Relaxed structures: P31c Ge3N4(10-10) on I-43m Li3NbO4(110)

2 cells of Ge3N4(10-10) on 2 of Li3NbO4(110), with [1-210] along [001]; the film is strained by +1.8% and −0.4% in the plane and −0.5% along its normal. The learned potential PET-MAD placed the film on the substrate, for up to three pairs of terminations. DFT then relaxed up to 6 Å on each side of the interface, with the rest of the substrate held and the rest of the film rigid, and the same atoms of each slab alone.

The interface (72 Ge, 72 Li, 96 N, 24 Nb and 96 O atoms), relaxed in r2SCAN+rVV10:
360
Lattice="4.8263 6.8254 0 -9.6526 6.8254 0 0 0 53.76" pbc="T T F"
O -1.834 5.027 7.234
O -4.298 6.767 7.236
O 2.942 6.767 7.236
O -4.248 11.852 7.234
Li -2.736 3.428 7.446
Li -5.149 10.254 7.446
Li -5.501 5.383 7.452
Li 1.738 5.383 7.452
Nb -3.019 5.96 8.252
Nb -5.432 12.786 8.252
O -4.184 4.314 8.47
O -6.598 11.14 8.47
O -1.822 2.509 8.742
Li -0.711 4.368 8.71
O -6.675 5.939 8.743
O 0.564 5.939 8.743
Li -5.293 7.61 8.713
Li 1.947 7.61 8.713
O -4.235 9.335 8.742
Li -3.124 11.193 8.71
O -9.096 7.607 8.764
O -1.857 7.607 8.764
Li -7.689 9.596 8.905
Li -0.45 9.596 8.905
O 0.563 3.337 10.046
O -6.689 8.466 10.048
O 0.55 8.466 10.048
O -1.85 10.163 10.046
Nb -0.687 1.913 10.088
Li -3.118 3.368 10.092
Li -5.438 5.006 10.094
Li 1.801 5.006 10.094
O -1.857 5.27 10.077
Nb -7.617 6.813 10.087
O -4.063 6.83 10.078
Nb -0.377 6.813 10.087
O 3.177 6.83 10.078
Nb -3.1 8.739 10.088
Li -5.531 10.193 10.092
O -4.27 12.095 10.077
O -9.1 7.604 11.445
O -1.86 7.604 11.445
O -1.738 2.503 11.53
Li 1.899 2.685 11.537
O -4.17 4.341 11.518
O 3.07 4.341 11.518
O -6.712 6.02 11.531
O 0.528 6.02 11.531
O -4.151 9.328 11.53
Li -0.514 9.51 11.537
Li -0.517 4.251 11.72
Nb -3.09 5.869 11.737
Nb 4.149 5.868 11.737
Li -5.475 7.756 11.718
Li 1.764 7.756 11.718
Li -2.93 11.076 11.72
Li -2.925 3.306 12.945
Li -5.561 5.17 12.945
Li 1.679 5.17 12.945
Li -5.338 10.132 12.945
O -1.847 5.163 12.957
O -4.17 6.805 12.957
O 3.07 6.805 12.957
O -4.26 11.988 12.957
Li -0.734 1.757 13.121
O 0.657 3.392 13.108
Li -7.751 6.719 13.121
Li -0.512 6.719 13.121
O -6.673 8.575 13.108
Li -3.147 8.583 13.121
O 0.566 8.575 13.108
O -1.756 10.218 13.108
Nb 1.733 2.45 14.321
Nb -0.68 9.276 14.321
Li -0.655 4.345 14.374
Li -5.338 7.656 14.374
Li 1.902 7.656 14.374
Li -3.069 11.17 14.374
O 0.657 0.929 14.531
O -1.757 7.754 14.531
O -1.88 2.591 14.566
O -4.276 4.191 14.64
O 2.963 4.191 14.64
O -6.583 5.917 14.566
O 0.657 5.917 14.566
Li -2.925 6.102 14.559
Li 4.315 6.102 14.559
O -4.293 9.417 14.566
Li -0.655 1.549 15.988
Nb -2.785 3.413 15.988
O 0.762 3.413 15.988
O -1.88 5.055 15.988
Nb -5.507 5.338 15.988
Nb 1.733 5.337 15.988
Li -7.974 6.724 15.988
O -4.26 6.738 15.988
Li -0.734 6.724 15.988
O 2.979 6.738 15.988
Li -3.069 8.374 15.988
O -6.689 8.682 15.988
O 0.55 8.682 15.988
Nb -5.198 10.238 15.988
O -1.651 10.238 15.988
O -4.293 11.881 15.988
O -4.276 4.191 17.336
O 2.963 4.191 17.336
O 0.657 0.929 17.446
O -1.88 2.591 17.411
O -6.583 5.917 17.411
O 0.657 5.917 17.411
Li -2.925 6.102 17.418
Li 4.315 6.102 17.418
O -1.757 7.754 17.446
O -4.293 9.417 17.411
Li -0.655 4.345 17.602
Li -5.338 7.656 17.602
Li 1.902 7.656 17.602
Li -3.069 11.17 17.602
Nb 1.733 2.45 17.655
Nb -0.68 9.276 17.655
Li -0.734 1.757 18.856
O 0.657 3.392 18.868
Li -7.751 6.719 18.856
Li -0.512 6.719 18.856
O -6.673 8.575 18.868
Li -3.147 8.583 18.856
O 0.566 8.575 18.868
O -1.756 10.218 18.868
Li -2.925 3.306 19.032
Li -5.561 5.17 19.032
O -1.847 5.163 19.019
Li 1.679 5.17 19.032
O -4.17 6.805 19.019
O 3.07 6.805 19.019
Li -5.338 10.132 19.032
O -4.26 11.988 19.019
Nb -3.073 5.872 20.248
Nb 4.152 5.882 20.215
Li -5.47 7.766 20.24
Li -0.53 4.229 20.305
Li 1.752 7.746 20.277
Li -2.928 11.097 20.262
O 3.072 4.361 20.429
O -4.13 9.328 20.425
O 0.527 0.773 20.527
O -1.742 2.457 20.491
Li 1.882 2.739 20.459
O -4.167 4.343 20.521
O -6.718 6.028 20.465
O 0.537 6.036 20.492
O -1.878 7.586 20.541
Li -0.508 9.542 20.495
Li -3.053 3.221 21.767
Li -5.565 5.097 21.82
Li -5.535 10.106 21.83
O 0.52 3.353 21.945
Li 1.722 5 21.923
O -1.88 5.271 21.884
Nb -0.384 6.831 21.933
Nb -7.607 6.917 21.895
O -6.686 8.544 21.876
Nb -3.082 8.786 21.902
O -4.251 12.087 21.901
Nb -0.685 1.897 21.98
O -4.1 6.77 21.954
O 3.186 6.788 21.953
O 0.507 8.503 21.978
O -1.813 10.199 21.974
Li 1.884 2.758 23.248
Li -0.794 4.341 23.19
O -1.895 7.612 23.224
O -9.028 7.661 23.176
O -4.225 9.389 23.155
O -1.86 2.534 23.27
O 3.009 4.31 23.279
O 0.511 6.003 23.322
O -6.695 6.104 23.285
Li -5.341 7.795 23.335
Li -0.495 9.558 23.322
Li -2.938 11.166 23.33
Li 1.946 7.567 23.517
Nb -5.48 12.498 23.48
Nb -3.137 6.077 23.716
O -4.456 4.236 24.354
O -1.847 5.123 24.59
O -4.152 11.827 24.643
O 3.418 6.887 24.727
O -4.178 7.112 24.701
Li -2.522 3.378 25.023
Li -7.287 6.609 25.148
Li -0.194 5.728 25.201
Ge -5.168 4.343 26.034
Ge -0.709 0.749 26.258
Li -4.686 8.049 26.294
N -6.904 4.986 26.373
Ge -3.905 11.408 26.421
N -2.212 1.777 26.585
N 0.411 6.444 26.792
N 0.278 2.289 26.854
N -6.752 7.826 26.924
N -4.469 9.837 26.939
N -4.521 5.805 27.012
N -0.016 9.648 26.97
N -4.796 12.94 27.046
Ge 0.975 8.056 27.161
N -1.709 4.67 27.409
Ge -6.242 6.263 27.613
Ge -1.265 2.963 27.679
Ge -7.917 8.726 27.985
Ge -3.197 5.422 28.2
Ge -0.525 5.926 28.248
Ge -5.096 9.866 28.639
Ge -0.181 9.773 28.838
N -2.119 6.74 28.9
N -6.945 10.086 28.869
Ge -4.934 13.054 28.89
N 0.669 8.142 29.051
N -1.506 2.518 29.427
N -3.989 4.321 29.433
N -6.427 5.937 29.399
N 2.951 6.351 29.361
N -8.749 7.682 29.355
N -1.886 9.77 29.412
N -4.338 11.413 29.427
N 0.314 4.888 29.556
N -4.518 8.339 29.575
Ge 2.141 4.739 29.877
Ge -2.674 8.164 29.901
Ge 2.253 7.954 29.966
Ge -2.616 11.351 29.994
Ge -0.724 3.715 30.548
Ge -5.568 7.131 30.523
Ge -8.593 7.976 31.148
Ge -3.773 4.563 31.203
N 0.466 2.818 31.594
N -1.992 4.474 31.617
N -4.36 6.231 31.594
N -6.819 7.887 31.617
N 2.596 4.769 31.71
N -2.23 8.182 31.71
N 2.356 7.841 31.794
N -2.47 11.254 31.794
N 0.256 10.007 32.113
N -4.57 13.419 32.113
Ge 3.273 6.35 32.389
Ge -1.553 9.763 32.389
Ge 1.468 3.799 32.8
Ge -3.358 7.212 32.8
Ge 1.469 8.918 32.991
Ge -3.358 12.33 32.991
Ge -1.553 4.645 33.4
Ge -6.379 8.058 33.4
N 0.256 4.888 33.678
N -4.571 8.301 33.678
N -2.47 6.133 33.997
N -7.297 9.546 33.997
N -2.227 3.062 34.079
N -7.053 6.475 34.079
N 2.834 6.178 34.172
N 0.467 7.937 34.197
N -1.992 9.591 34.172
N -4.36 11.35 34.197
Ge 1.049 6.259 34.627
Ge -3.777 9.671 34.627
Ge -0.732 8.848 35.26
Ge -5.558 12.26 35.26
Ge -2.563 6.264 35.829
Ge -7.389 9.677 35.829
Ge -2.689 3.087 35.861
Ge -7.516 6.5 35.861
N -4.512 3.295 36.107
N -9.338 6.707 36.107
N 0.545 2.952 36.447
N -1.868 4.657 36.415
N 0.872 5.966 36.431
N -4.281 6.365 36.447
N -1.539 7.673 36.432
N -6.694 8.07 36.415
N -3.954 9.378 36.431
N -6.366 11.086 36.432
N -2.099 1.586 36.755
N -6.925 4.999 36.755
Ge -0.276 1.383 37
Ge -0.151 4.558 37.035
Ge -5.102 4.796 37
Ge -4.978 7.97 37.035
Ge 1.68 7.139 37.602
Ge -3.146 10.552 37.602
Ge -1.364 7.966 38.236
Ge -6.19 11.379 38.236
N 2.879 6.231 38.666
N 0.421 7.887 38.689
N -1.947 9.643 38.666
N -4.405 11.299 38.689
N 0.183 1.357 38.782
N -4.643 4.769 38.782
N -0.057 4.428 38.866
N -4.883 7.841 38.866
N -2.157 6.594 39.184
N -6.983 10.007 39.184
Ge 0.86 2.937 39.46
Ge -3.966 6.35 39.46
Ge 3.881 7.212 39.872
Ge -0.945 10.624 39.872
Ge -0.945 5.505 40.063
Ge -5.771 8.918 40.063
Ge 0.86 8.058 40.472
Ge -3.966 11.471 40.472
N 2.669 8.301 40.75
N -2.157 11.713 40.75
N -0.057 9.546 41.069
N -4.883 12.958 41.069
N 0.421 2.765 41.243
N -4.405 6.178 41.243
N 0.186 6.475 41.151
N -4.64 9.888 41.151
N -1.947 4.524 41.268
N -6.773 7.937 41.268
Ge -1.353 2.865 41.662
Ge -6.179 6.277 41.662
Ge -3.135 5.428 42.329
Ge -7.961 8.841 42.329
Ge -0.12 9.665 42.892
Ge -4.946 13.078 42.892
Ge -0.262 6.456 42.98
Ge -5.088 9.869 42.98
N -2.098 6.596 43.309
N -6.924 10.009 43.309
N -1.552 2.597 43.437
N -6.378 6.01 43.437
N 0.585 8.051 43.439
N -4.242 11.464 43.439
N -3.925 4.242 43.467
N -8.751 7.654 43.467
N 3.14 6.368 43.819
N -1.686 9.781 43.819
Ge 2.31 7.98 43.932
Ge -2.517 11.392 43.932
N 0.313 5.023 43.975
N -4.513 8.435 43.975
Ge -0.783 3.73 44.679
Ge 1.887 4.153 44.695
Ge -5.609 7.143 44.679
Ge -2.94 7.566 44.695
Ge -3.766 4.685 45.245
Ge -8.592 8.098 45.245
N 0.644 2.962 45.515
N -4.182 6.374 45.515
Ge 3.417 6.199 45.75
N 2.431 7.837 45.841
Ge -1.409 9.612 45.75
N -2.395 11.25 45.841
N -2.11 4.075 45.913
N -6.936 7.488 45.913
N 2.859 4.612 46.12
N -1.968 8.025 46.12
N -4.575 3.345 46.303
N -9.402 6.757 46.303
Ge -2.95 2.551 46.483
Ge -7.777 5.964 46.483

The strained slab of P31c Ge3N4(10-10) alone (72 Ge and 96 N atoms), relaxed in r2SCAN+rVV10:
168
Lattice="4.8263 6.8254 0 -9.6526 6.8254 0 0 0 33.6" pbc="T T F"
Ge -0.601 0.724 6.774
Ge -5.429 4.137 6.771
N 2.612 8.341 6.938
N -2.217 11.755 6.933
N 0.385 6.191 7.088
N -4.441 9.6 7.088
N 0.232 2.252 7.327
N -4.593 5.663 7.324
N -0.044 9.417 7.366
N -4.866 12.828 7.368
Ge 0.948 7.781 7.458
Ge -3.877 11.19 7.457
N -1.828 4.569 7.705
N -6.654 7.981 7.703
Ge -1.422 2.878 7.972
Ge -6.247 6.289 7.969
Ge -3.255 5.333 8.544
Ge -0.577 5.753 8.529
Ge -8.08 8.746 8.544
Ge -5.404 9.164 8.528
N -2.154 6.611 9.256
Ge -0.159 9.571 9.272
N -6.98 10.025 9.256
Ge -4.985 12.985 9.274
N 0.674 7.959 9.395
N -4.153 11.372 9.394
N -6.412 5.845 9.748
N -1.585 2.432 9.75
N -4.032 4.197 9.784
N 2.945 6.228 9.787
N -8.858 7.61 9.784
N -1.882 9.64 9.787
N 0.263 4.757 9.896
N -4.564 8.17 9.896
Ge 2.097 4.633 10.243
Ge -2.729 8.046 10.243
Ge 2.237 7.843 10.329
Ge -2.588 11.257 10.329
Ge -0.78 3.608 10.89
Ge -5.606 7.02 10.89
Ge -3.825 4.457 11.557
Ge -8.651 7.87 11.558
N 0.409 2.705 11.955
N -2.049 4.361 11.979
N -4.417 6.117 11.955
N -6.875 7.773 11.979
N 2.539 4.656 12.072
N -2.287 8.069 12.072
N 2.299 7.727 12.156
N -2.527 11.14 12.156
N 0.199 9.893 12.474
N -4.627 13.306 12.474
Ge 3.216 6.237 12.75
Ge -1.61 9.649 12.75
Ge 1.411 3.685 13.162
Ge -3.415 7.098 13.162
Ge 1.412 8.804 13.353
Ge -3.415 12.217 13.353
Ge -1.61 4.532 13.762
Ge -6.436 7.945 13.762
N 0.199 4.775 14.039
N -4.628 8.187 14.039
N -2.284 2.949 14.44
N -2.527 6.019 14.359
N -7.111 6.362 14.44
N -7.354 9.432 14.359
N 2.777 6.065 14.533
N -2.049 9.477 14.533
N 0.409 7.823 14.558
N -4.417 11.236 14.558
Ge 0.992 6.145 14.988
Ge -3.834 9.558 14.988
Ge -0.789 8.734 15.621
Ge -5.615 12.147 15.621
Ge -2.747 2.974 16.222
Ge -2.62 6.15 16.19
Ge -7.573 6.387 16.222
Ge -7.446 9.563 16.19
N 0.258 10.007 16.468
N -4.569 13.419 16.468
N 0.488 2.839 16.808
N -1.925 4.544 16.776
N 0.815 5.852 16.792
N -4.338 6.252 16.808
N -1.596 7.56 16.793
N -6.751 7.957 16.776
N -4.011 9.265 16.792
N -6.423 10.973 16.793
N 2.67 8.298 17.116
N -2.156 11.711 17.116
Ge -0.333 1.27 17.361
Ge -0.208 4.444 17.396
Ge -5.159 4.682 17.361
Ge -5.035 7.857 17.396
Ge 1.623 7.026 17.963
Ge -3.203 10.439 17.963
Ge -1.421 7.853 18.597
Ge -6.247 11.265 18.597
N 2.822 6.117 19.027
N -2.004 9.53 19.027
N 0.126 1.243 19.143
N -4.7 4.656 19.143
N 0.364 7.773 19.05
N -4.462 11.186 19.05
N -0.114 4.315 19.227
N -4.94 7.727 19.227
N -2.214 6.481 19.546
N -7.04 9.893 19.546
Ge 0.803 2.824 19.822
Ge -4.023 6.237 19.822
Ge 3.824 7.098 20.233
Ge -1.002 10.511 20.233
Ge -1.002 5.391 20.424
Ge -5.828 8.804 20.424
Ge 0.803 7.945 20.833
Ge -4.023 11.357 20.833
N 2.612 8.187 21.111
N -2.214 11.6 21.111
N -0.114 9.432 21.43
N -4.94 12.845 21.43
N 0.129 6.362 21.512
N -4.697 9.774 21.512
N 0.364 2.652 21.605
N -2.004 4.411 21.63
N -4.462 6.065 21.605
N -6.83 7.823 21.63
Ge -1.41 2.751 22.023
Ge -6.236 6.164 22.023
Ge -3.192 5.315 22.69
Ge -8.018 8.728 22.69
Ge -0.319 6.343 23.341
Ge -0.177 9.552 23.253
Ge -5.145 9.756 23.341
Ge -5.003 12.965 23.253
N -2.155 6.482 23.671
N -6.981 9.895 23.671
N -1.609 2.483 23.798
N -3.982 4.128 23.828
N -6.435 5.896 23.798
N -8.808 7.541 23.828
N 0.528 7.938 23.8
N -4.299 11.351 23.8
N 3.083 6.255 24.18
N -1.743 9.668 24.18
N 0.256 4.909 24.336
Ge 2.253 7.866 24.293
N -4.57 8.322 24.336
Ge -2.573 11.279 24.293
Ge -0.84 3.617 25.04
Ge -5.666 7.029 25.04
Ge 1.83 4.04 25.057
Ge -2.997 7.452 25.057
Ge -3.823 4.572 25.607
Ge -8.649 7.985 25.607
N 0.587 2.848 25.876
N -4.239 6.261 25.876
Ge 3.36 6.086 26.112
Ge -1.466 9.498 26.112
N 2.374 7.723 26.202
N -2.452 11.136 26.202
N -2.167 3.962 26.274
N -6.993 7.374 26.274
N 2.802 4.498 26.481
N -2.025 7.911 26.481
N 0.194 10.057 26.664
N -4.633 13.47 26.664
Ge -3.007 2.438 26.844
Ge -7.833 5.851 26.844

The interface (72 Ge, 72 Li, 96 N, 24 Nb and 96 O atoms), relaxed in r2SCAN+rVV10:
360
Lattice="4.8263 6.8254 0 -9.6526 6.8254 0 0 0 53.76" pbc="T T F"
O -4.023 6.815 7.207
O 3.216 6.815 7.207
O -1.808 4.888 7.254
O -4.221 11.713 7.254
Li -0.569 1.458 7.354
Li -2.982 8.284 7.354
Li -2.768 3.32 7.468
Li -5.181 10.146 7.468
Nb -3.029 5.742 8.302
Nb -5.442 12.568 8.302
O -1.674 2.392 8.604
O -4.08 4.171 8.591
Li -0.544 4.406 8.628
Li -5.261 7.381 8.602
Li 1.978 7.381 8.602
O -4.087 9.217 8.604
O -6.493 10.997 8.591
Li -2.957 11.232 8.628
O -9.044 7.637 8.707
O -1.804 7.637 8.707
O -6.612 5.96 8.761
O 0.627 5.96 8.761
Li -7.675 9.55 8.929
Li -0.435 9.55 8.929
Li -5.417 4.974 10.031
Li 1.823 4.974 10.031
Nb -0.649 1.885 10.115
Li -3.123 3.282 10.137
O 0.575 3.329 10.052
O -1.812 5.27 10.073
Nb -7.58 6.806 10.052
O -4.027 6.784 10.058
Nb -0.34 6.806 10.052
O 3.213 6.784 10.058
O -6.655 8.459 10.076
O 0.585 8.459 10.076
Nb -3.062 8.711 10.115
Li -5.536 10.108 10.137
O -1.839 10.154 10.052
O -4.225 12.095 10.073
O 0.531 0.796 11.434
O -1.882 7.622 11.434
O -1.764 2.506 11.483
O -4.162 4.331 11.531
O -6.712 6.028 11.537
O 0.527 6.028 11.537
O -4.177 9.332 11.483
Li -7.74 9.507 11.539
Li -0.501 9.507 11.539
O -6.575 11.157 11.531
Li -0.5 4.287 11.692
Nb -3.096 5.862 11.731
Nb 4.143 5.862 11.731
Li -5.505 7.734 11.707
Li 1.735 7.734 11.707
Li -2.913 11.112 11.692
Li -2.925 3.306 12.937
Li -5.561 5.17 12.937
Li 1.679 5.17 12.937
Li -5.338 10.132 12.937
O -1.847 5.163 12.95
O -4.17 6.805 12.95
O 3.07 6.805 12.95
O -4.26 11.988 12.95
Li -0.734 1.757 13.114
O 0.657 3.392 13.101
Li -7.751 6.719 13.114
Li -0.512 6.719 13.114
O -6.673 8.575 13.101
Li -3.147 8.583 13.114
O 0.566 8.575 13.101
O -1.756 10.218 13.101
Nb 1.733 2.45 14.314
Nb -0.68 9.276 14.314
Li -0.655 4.345 14.367
Li -5.338 7.656 14.367
Li 1.902 7.656 14.367
Li -3.069 11.17 14.367
O 0.657 0.929 14.523
O -1.757 7.754 14.523
O -1.88 2.591 14.558
O -4.276 4.191 14.633
O 2.963 4.191 14.633
O -6.583 5.917 14.558
O 0.657 5.917 14.558
Li -2.925 6.102 14.551
Li 4.315 6.102 14.551
O -4.293 9.417 14.558
Li -0.655 1.549 15.981
Nb -2.785 3.413 15.981
O 0.762 3.413 15.981
O -1.88 5.055 15.981
Nb -5.507 5.338 15.981
Nb 1.733 5.337 15.981
Li -7.974 6.724 15.981
O -4.26 6.738 15.981
Li -0.734 6.724 15.981
O 2.979 6.738 15.981
Li -3.069 8.374 15.981
O -6.689 8.682 15.981
O 0.55 8.682 15.981
Nb -5.198 10.238 15.981
O -1.651 10.238 15.981
O -4.293 11.881 15.981
O -4.276 4.191 17.329
O 2.963 4.191 17.329
O 0.657 0.929 17.439
O -1.88 2.591 17.403
O -6.583 5.917 17.403
O 0.657 5.917 17.403
Li -2.925 6.102 17.41
Li 4.315 6.102 17.41
O -1.757 7.754 17.439
O -4.293 9.417 17.403
Nb 1.733 2.45 17.648
Li -0.655 4.345 17.595
Li -5.338 7.656 17.595
Li 1.902 7.656 17.595
Nb -0.68 9.276 17.648
Li -3.069 11.17 17.595
Li -0.734 1.757 18.848
Li -7.751 6.719 18.848
Li -0.512 6.719 18.848
Li -3.147 8.583 18.848
O 0.657 3.392 18.861
O -6.673 8.575 18.861
O 0.566 8.575 18.861
O -1.756 10.218 18.861
Li -2.925 3.306 19.024
Li -5.561 5.17 19.024
O -1.847 5.163 19.012
Li 1.679 5.17 19.024
O -4.17 6.805 19.012
O 3.07 6.805 19.012
Li -5.338 10.132 19.024
O -4.26 11.988 19.012
Nb -3.073 5.885 20.226
Nb 4.149 5.871 20.196
Li -0.522 4.26 20.325
Li -5.453 7.736 20.258
Li 1.695 7.765 20.323
Li -2.906 11.05 20.261
O -4.155 4.343 20.448
O -6.752 6.021 20.418
Li -7.727 9.526 20.443
O -6.566 11.169 20.434
O 0.543 5.981 20.533
O -1.856 7.606 20.518
O -4.138 9.332 20.47
Li -0.497 9.46 20.455
O 0.478 0.747 20.591
O -1.758 2.471 20.597
Li -5.492 4.989 21.819
Li -5.486 10.013 21.844
Li -3.125 3.314 21.859
O 0.634 3.288 21.891
Li 1.691 4.925 21.914
O -1.868 5.285 21.883
Nb -7.605 6.817 21.906
O -4.071 6.819 21.858
O -6.658 8.444 21.906
O 0.582 8.425 21.938
Nb -3.035 8.737 21.902
O -1.793 10.168 21.922
O -4.259 12.025 21.906
Nb -0.626 1.953 22.017
O 3.192 6.731 22.011
Nb -0.358 6.761 22.021
Li -0.395 9.569 23.12
O -6.641 5.925 23.157
Li -5.355 7.478 23.171
O -1.832 7.628 23.176
Li -7.707 9.473 23.19
O -9.05 7.618 23.264
O -4.134 9.316 23.291
O -6.559 10.986 23.285
O 0.602 6.039 23.412
Li 1.932 7.53 23.392
Li -2.888 11.14 23.387
Nb -5.534 12.451 23.401
O -3.939 4.15 23.459
O -1.643 2.309 23.56
Nb -3.096 5.841 23.561
O -4.277 6.84 24.545
Li -2.328 3.624 24.739
O -4.098 12.008 24.653
O 3.134 6.55 24.805
Li -0.381 1.417 24.948
O -1.928 5.445 24.949
Li -4.316 8.62 25.096
Li -0.034 5.348 25.216
Li -3.284 6.508 26.064
Ge -3.731 12.433 26.311
Ge 2.643 6.003 26.46
Ge 1.001 8.984 26.597
N -2.418 11.211 26.749
N 1.272 4.919 26.812
N -3.625 8.335 26.919
N 0.154 2.041 26.98
N -7.399 6.951 26.986
N 2.182 7.73 26.961
N -2.642 3.494 27.063
N -5.34 12.432 27.138
N -0.624 8.955 27.206
Ge -2.401 9.521 27.313
N -4.534 5.817 27.533
Ge -1.428 2.133 27.722
Ge -6.309 5.649 27.728
Ge -8.275 8.148 28.102
Ge -3.369 4.65 28.323
Ge -3.82 7.376 28.451
Ge 1.416 4.4 28.567
N -7.38 9.576 28.943
N -2.498 6.117 29.031
Ge -5.268 12.431 28.966
Ge -0.407 8.974 29.101
N -2.217 9.229 29.225
N 2.608 5.644 29.429
N -1.79 1.866 29.507
N -6.642 5.296 29.51
N -9.04 7.026 29.465
N -4.589 10.823 29.509
N -4.177 3.549 29.553
N -0.183 4.418 29.618
N 0.261 7.388 29.576
N -5.08 7.833 29.705
Ge -0.956 6.071 30.023
Ge -5.834 9.522 29.994
Ge 2.031 7.241 30.08
Ge -2.849 10.725 30.087
Ge -0.954 3.046 30.631
Ge -5.832 6.442 30.66
Ge -3.994 3.869 31.322
Ge -8.83 7.28 31.255
N 0.15 2.101 31.73
N -2.23 3.867 31.707
N -4.676 5.514 31.73
N -7.057 7.28 31.707
N -1.101 6.526 31.824
N -5.927 9.938 31.824
N 1.875 7.323 31.908
N -2.951 10.736 31.908
N -0.209 9.478 32.226
N -5.036 12.891 32.226
Ge 0.164 7.691 32.502
Ge -4.662 11.104 32.502
Ge -1.64 5.138 32.914
Ge -6.466 8.551 32.914
Ge 3.186 6.845 33.105
Ge -1.64 10.258 33.105
Ge 0.166 2.572 33.514
Ge -4.661 5.985 33.514
N -0.208 4.359 33.791
N -5.035 7.771 33.791
N -2.953 5.616 34.111
N -7.779 9.029 34.111
N -1.102 1.409 34.192
N -5.928 4.822 34.192
N 2.596 5.574 34.31
N 0.148 7.22 34.285
N -2.231 8.986 34.31
N -4.678 10.632 34.285
Ge 0.819 5.564 34.74
Ge -4.007 8.976 34.74
Ge -0.973 8.16 35.373
Ge -5.799 11.573 35.373
Ge -2.798 5.572 35.942
Ge -7.625 8.985 35.942
Ge -0.925 0.982 35.974
Ge -5.751 4.394 35.974
N -0.122 9.571 36.22
N -4.948 12.983 36.22
N 0.282 2.28 36.528
N 0.602 5.299 36.544
N -4.545 5.693 36.528
N -1.811 7.007 36.545
N -4.224 8.712 36.544
N -6.637 10.42 36.545
N -2.13 3.986 36.56
N -6.956 7.399 36.56
N 2.29 7.863 36.868
N -2.537 11.276 36.868
Ge -3.336 2.689 37.114
Ge -0.384 3.865 37.148
Ge -8.162 6.102 37.114
Ge -5.211 7.277 37.148
Ge 1.439 6.452 37.715
Ge -3.387 9.865 37.715
Ge -1.593 7.27 38.349
Ge -6.419 10.683 38.349
N 2.563 5.514 38.802
N 0.183 7.28 38.779
N -2.263 8.927 38.802
N -4.643 10.693 38.779
N -3.514 3.113 38.895
N -8.34 6.526 38.895
N -0.538 3.911 38.979
N -5.364 7.323 38.979
N -2.623 6.066 39.298
N -7.449 9.478 39.298
Ge -2.249 4.278 39.573
Ge -7.075 7.691 39.573
Ge 0.774 8.551 39.986
Ge -4.053 11.964 39.986
Ge 0.773 3.433 40.176
Ge -4.053 6.845 40.176
Ge 2.579 5.985 40.585
Ge -2.248 9.398 40.585
N 2.205 7.771 40.863
N -2.622 11.184 40.863
N -0.539 9.029 41.182
N -5.366 12.441 41.182
N 1.311 4.822 41.264
N -3.515 8.235 41.264
N 0.182 2.161 41.382
N -2.265 3.807 41.357
N -4.644 5.574 41.382
N -7.091 7.22 41.357
Ge -1.58 2.167 41.775
Ge -6.406 5.58 41.775
Ge -3.395 4.754 42.442
Ge -8.222 8.167 42.442
Ge -0.405 9.009 43.005
Ge -5.232 12.422 43.005
Ge 1.443 4.393 43.093
Ge -3.384 7.806 43.093
N -2.64 6.122 43.423
N -7.466 9.535 43.423
N -1.766 1.891 43.55
N -6.593 5.304 43.55
N -4.251 3.614 43.58
N 2.664 5.723 43.552
N -9.077 7.027 43.58
N -2.162 9.136 43.552
N 0.226 7.572 43.932
N -4.601 10.984 43.932
Ge 2.021 7.326 44.045
Ge -2.805 10.738 44.045
N -0.101 4.457 44.088
N -4.927 7.87 44.088
Ge -0.954 2.993 44.792
Ge -1.445 5.651 44.809
Ge -5.78 6.406 44.792
Ge -6.272 9.064 44.809
Ge -3.886 3.912 45.359
Ge -8.712 7.325 45.359
N -2.154 4.083 45.628
N -6.981 7.496 45.628
Ge -0.026 7.776 45.864
Ge -4.853 11.189 45.864
N -0.187 1.857 46.026
N -5.013 5.27 46.026
N 1.846 7.393 45.954
N -2.98 10.805 45.954
N -1.337 6.721 46.233
N -6.163 10.133 46.233
N -0.053 9.527 46.416
N -4.88 12.94 46.416
Ge 3.483 7.383 46.596
Ge -1.343 10.795 46.596
